Relaxed crystal structures

AgCl (Cmcm), relaxed in r2SCAN:
{"group": "Cmcm", "cell": {"a": 3.726, "b": 11.107, "c": 3.944}, "sites": [["Ag", "4c", 0, 0.104, 0.25], ["Cl", "4c", 0, 0.3659, 0.25]]}

CsAgCl2 (P3121), relaxed in r2SCAN:
{"group": "P3_121", "cell": {"a": 7.83, "c": 8.25}, "sites": [["Cs", "3b", 0.3457, 0, "5/6"], ["Ag", "3a", 0.4412, 0, "1/3"], ["Cl", "6c", 0.4042, 0.2794, 0.2154]]}

CsAgCl2 (Pna21), relaxed in r2SCAN:
{"group": "Pna2_1", "cell": {"a": 6.819, "b": 11.453, "c": 6.81}, "sites": [["Cs", "4a", 0.3968, 0.1178, 0.5], ["Ag", "4a", 0.0581, 0.1244, 0.0197], ["Cl", "4a", -0.0903, 0.0788, 0.3801], ["Cl", "4a", 0.4508, 0.1671, 0.9927]]}

CsAgCl2 (I-42d), relaxed in r2SCAN:
{"group": "I-42d", "cell": {"a": 7.974, "c": 7.916}, "sites": [["Ag", "4a", 0, 0, 0], ["Cs", "4b", 0, 0, 0.5], ["Cl", "8d", 0.1659, 0.25, 0.125]]}

Ag2ICl (R32), relaxed in r2SCAN:
{"group": "R32", "cell": {"a": 10.904, "c": 13.516}, "sites": [["Ag", "9d", 0.7668, 0, 0], ["Ag", "9e", 0.2661, 0, 0.5], ["Cl", "9d", 0.2484, 0, 0], ["I", "9e", 0.7451, 0, 0.5]]}

CsAgCl2 (C2/c), relaxed in r2SCAN:
{"group": "C2/c", "cell": {"a": 7.827, "b": 12.204, "c": 5.716, "beta": 108.59}, "sites": [["Cs", "4e", 0, 0.3523, 0.25], ["Ag", "4e", 0, 0.9699, 0.25], ["Cl", "8f", 0.2259, 0.1116, 0.137]]}

CsAgCl2 (Cmce), relaxed in r2SCAN:
{"group": "Cmce", "cell": {"a": 7.342, "b": 14.828, "c": 9.895}, "sites": [["Cs", "8f", 0, 0.1763, 0.0591], ["Ag", "8f", 0, 0.0507, 0.649], ["Cl", "8e", 0.25, 0.3467, 0.25], ["Cl", "8f", 0, 0.1158, 0.3898]]}

CsAgCl2 (I4/mcm), relaxed in r2SCAN:
{"group": "I4/mcm", "cell": {"a": 7.849, "c": 8.77}, "sites": [["Cs", "4a", 0, 0, 0.25], ["Ag", "4d", 0, 0.5, 0], ["Cl", "8h", 0.2141, 0.7141, 0]]}

CsAgCl2 (R-3m), relaxed in r2SCAN:
{"group": "R-3m", "cell": {"a": 6.27, "c": 11.488}, "sites": [["Ag", "3a", 0, 0, 0], ["Cs", "3b", 0, 0, 0.5], ["Cl", "6c", 0, 0, 0.2051]]}

CsAgCl2 (P4/mbm), relaxed in r2SCAN:
{"group": "P4/mbm", "cell": {"a": 7.822, "c": 4.423}, "sites": [["Cs", "2b", 0, 0, 0.5], ["Ag", "2d", 0, 0.5, 0], ["Cl", "4g", 0.215, 0.715, 0]]}

CsAgCl2 (P4/mbm), relaxed in PBEsol:
{"group": "P4/mbm", "cell": {"a": 7.706, "c": 4.393}, "sites": [["Cs", "2b", 0, 0, 0.5], ["Ag", "2d", 0, 0.5, 0], ["Cl", "4g", 0.2142, 0.7142, 0]]}

CsAgCl2 (P4/nmm), relaxed in PBEsol:
{"group": "P4/nmm", "origin": 2, "cell": {"a": 4.969, "c": 9.733}, "sites": [["Cs", "2c", 0.25, 0.25, 0.7056], ["Ag", "2c", 0.25, 0.25, 0.101], ["Cl", "2c", 0.25, 0.25, 0.3552], ["Cl", "2a", 0.75, 0.25, 0]]}
